Relaxed surfaces of Ir4Mn3Ga (P-6m2)

Miller indices refer to the conventional cell with roughly a = 5.4 Å, c = 4.3 Å. A slab's termination, or an adsorbate's site, needn't be the most stable one. Unless it was free, the lattice is the bulk crystal's, which may come from another functional.

A (0001) slab (6 Ga, 24 Ir and 18 Mn atoms), relaxed in r2SCAN with the first 16 atoms held:
48
Lattice="5.551 0 0 -0.0056 9.6326 0 0 0 24.811" pbc="T T F"
Mn 1.426 0.838 11.356
Mn 4.187 0.775 11.356
Mn 2.743 3.208 11.356
Ga 5.523 3.211 11.356
Mn 1.409 5.591 11.356
Mn 4.199 5.655 11.356
Ga 2.745 8.028 11.356
Mn 5.516 8.024 11.356
Ir 0.016 0.003 13.455
Ir 1.368 2.421 13.455
Ir 4.152 2.399 13.455
Ir 0.002 4.805 13.455
Ir 2.789 4.82 13.455
Ir 1.374 7.215 13.455
Ir 4.141 7.237 13.455
Ir 2.775 9.621 13.455
Ga 5.507 3.209 7.068
Ga 2.729 8.025 7.068
Mn 1.45 0.831 7.196
Mn 4.201 0.773 7.18
Mn 2.733 3.195 7.168
Mn 1.423 5.589 7.18
Mn 4.222 5.647 7.196
Mn 5.506 8.011 7.168
Ir 2.789 4.812 9.249
Ir 0.01 9.629 9.249
Ir 1.354 2.419 9.26
Ir 4.148 2.393 9.253
Ir 0.006 4.793 9.265
Ir 1.369 7.21 9.253
Ir 4.127 7.235 9.26
Ir 2.779 9.609 9.265
Mn 4.193 0.776 15.542
Mn 1.426 0.864 15.55
Mn 1.415 5.593 15.542
Mn 4.199 5.681 15.55
Mn 2.731 3.213 15.555
Ga 5.526 3.228 15.565
Ga 2.748 8.044 15.565
Mn 5.503 8.03 15.555
Ir 2.789 0.029 17.541
Ir 4.161 2.416 17.535
Ir 0.011 4.845 17.541
Ir 1.382 7.232 17.535
Ir 0.02 0.026 17.552
Ir 1.38 2.43 17.566
Ir 2.793 4.843 17.552
Ir 4.153 7.247 17.566

A (20-21) slab (10 Ga, 40 Ir and 30 Mn atoms), relaxed in r2SCAN with the first 16 atoms held:
80
Lattice="10.0625 0 0 -3.0653 10.6896 0 0 0 23.0676" pbc="T T F"
Ir 2.291 0.66 11.332
Ir 7.317 0.683 11.335
Ir 6.564 3.325 11.342
Ir 0.758 6.005 11.332
Ir 5.784 6.028 11.335
Ir 5.031 8.67 11.342
Ir 1.538 3.335 11.357
Ir 0.006 8.68 11.357
Mn -0.237 1.397 11.667
Ga 4.797 1.398 11.672
Mn -0.973 4.027 11.697
Mn 4.066 4.079 11.735
Mn -1.77 6.741 11.667
Ga 3.264 6.743 11.672
Mn -2.505 9.372 11.697
Mn 2.534 9.424 11.735
Mn 7.498 0.681 7.337
Ir 4.124 2.67 7.33
Ir 9.199 2.672 7.329
Ga 1.653 3.398 7.263
Mn 6.665 3.403 7.269
Ir 3.363 5.299 7.341
Ir 8.431 5.292 7.338
Mn 5.966 6.026 7.337
Ir 2.591 8.015 7.33
Ir 7.666 8.016 7.329
Ga 0.12 8.742 7.263
Mn 5.132 8.748 7.269
Ir 1.831 10.643 7.341
Ir 6.899 10.637 7.338
Mn 2.429 0.728 7.375
Mn 0.896 6.073 7.375
Ir 0.765 1.684 9.241
Ir 5.802 1.68 9.172
Ir 5.053 4.347 9.236
Ir -0.768 7.028 9.241
Ir 4.27 7.025 9.172
Ir 3.52 9.691 9.236
Ir 0.026 4.335 9.257
Ir -1.507 9.68 9.257
Mn 3.224 2.402 9.596
Ga 8.26 2.389 9.603
Mn 2.511 5.019 9.631
Mn 7.544 5.076 9.649
Mn 1.691 7.747 9.596
Ga 6.727 7.734 9.603
Mn 0.979 10.364 9.631
Mn 6.011 10.421 9.649
Ir 3.073 2.327 13.449
Ir 8.096 2.337 13.437
Ir 7.319 4.996 13.401
Ir 1.54 7.672 13.449
Ir 6.564 7.682 13.437
Ir 5.787 10.341 13.401
Ir 2.293 5.018 13.454
Ir 0.761 10.363 13.454
Ga 1.326 0.403 13.779
Mn 6.345 0.401 13.77
Mn 5.601 3.033 13.793
Mn 0.572 3.079 13.848
Ga -0.207 5.748 13.779
Mn 4.812 5.746 13.77
Mn -0.961 8.424 13.848
Mn 4.069 8.378 13.793
Ir 9.586 1.303 15.415
Ir 3.865 4.015 15.447
Ir 8.805 4.006 15.408
Ir 8.053 6.648 15.415
Ir 2.332 9.36 15.447
Ir 7.273 9.351 15.408
Ir 4.571 1.324 15.452
Ir 3.038 6.669 15.452
Mn 2.084 2.033 15.922
Mn 1.281 4.738 15.925
Ga 6.317 4.737 15.946
Mn 0.552 7.378 15.922
Mn -0.252 10.083 15.925
Ga 4.784 10.081 15.946
Mn 7.093 2.076 15.997
Mn 5.561 7.421 15.997

A (0001) slab (12 Ga, 48 Ir and 36 Mn atoms, net moment 0.6 μB), relaxed in r2SCAN:
96
Lattice="5.551 0 0 -0.0112 19.2653 0 0 0 26.9093" pbc="T T F"
Mn 2.737 12.819 7.124
Ga 5.498 12.852 7.056
Mn 1.422 10.421 7.244
Mn 4.205 10.38 7.222
Mn 1.415 15.274 7.158
Mn 4.227 15.316 7.167
Ga 2.73 17.742 7.255
Mn 5.525 17.842 7.259
Ir 0.009 9.491 9.206
Ir 2.791 9.505 9.2
Ir 4.148 12.022 9.235
Ir 1.359 12.059 9.228
Ir 0.008 14.437 9.238
Ir 2.788 14.45 9.209
Ir 4.147 16.891 9.24
Ir 0.005 0.143 9.304
Ir 2.782 0.118 9.263
Ir 1.346 16.875 9.26
Ir 1.376 2.429 9.386
Ir 4.159 2.422 9.412
Ir 0.006 4.825 9.415
Ir 2.787 4.825 9.403
Ir 1.397 7.185 9.397
Ir 4.158 7.197 9.362
Mn 1.418 10.445 11.276
Mn 4.192 10.365 11.302
Mn 2.717 12.836 11.315
Ga 5.505 12.825 11.315
Mn 1.409 15.223 11.323
Mn 4.193 15.291 11.312
Ga 2.725 17.69 11.293
Mn 5.48 17.709 11.337
Mn 4.178 0.776 11.4
Mn 1.442 0.854 11.401
Mn 2.723 3.209 11.407
Ga 5.526 3.215 11.397
Mn 1.412 5.555 11.418
Mn 4.191 5.646 11.405
Ga 2.757 7.997 11.373
Mn 5.515 7.952 11.388
Ir 0.02 9.615 13.424
Ir 2.767 9.59 13.423
Ir 1.354 12.025 13.406
Ir 4.145 12.012 13.424
Ir 2.798 14.428 13.394
Ir 5.537 14.413 13.41
Ir 1.367 16.833 13.425
Ir 4.124 16.851 13.416
Ir 1.36 2.392 13.504
Ir 4.151 2.379 13.486
Ir 2.804 4.795 13.516
Ir 5.543 4.781 13.499
Ir 1.372 7.201 13.484
Ir 4.13 7.218 13.493
Ir 0.014 19.248 13.485
Ir 2.762 19.222 13.486
Mn 4.173 10.409 15.51
Mn 1.437 10.487 15.508
Mn 2.717 12.842 15.502
Ga 5.52 12.848 15.512
Mn 1.407 15.187 15.491
Mn 4.185 15.279 15.504
Ga 2.751 17.63 15.536
Mn 5.509 17.584 15.521
Mn 4.198 0.733 15.607
Mn 1.424 0.812 15.634
Mn 2.723 3.203 15.594
Ga 5.51 3.192 15.595
Mn 1.414 5.59 15.586
Mn 4.199 5.659 15.598
Ga 2.731 8.058 15.616
Mn 5.486 8.077 15.572
Ir 1.371 12.062 17.523
Ir 4.153 12.055 17.497
Ir 0.001 14.458 17.494
Ir 2.781 14.458 17.507
Ir 1.392 16.818 17.512
Ir 4.152 16.829 17.547
Ir 1.352 7.243 17.649
Ir 0 9.776 17.605
Ir 2.776 9.751 17.646
Ir 1.365 2.427 17.682
Ir 4.153 2.39 17.675
Ir 0.014 4.804 17.671
Ir 2.793 4.818 17.7
Ir 4.153 7.258 17.669
Ir 0.003 19.123 17.704
Ir 2.785 19.138 17.709
Mn 5.531 8.209 19.65
Mn 4.211 0.748 19.687
Mn 1.428 0.789 19.665
Mn 4.233 5.683 19.742
Ga 2.735 8.109 19.655
Mn 2.743 3.186 19.786
Mn 1.421 5.642 19.751
Ga 5.504 3.22 19.853
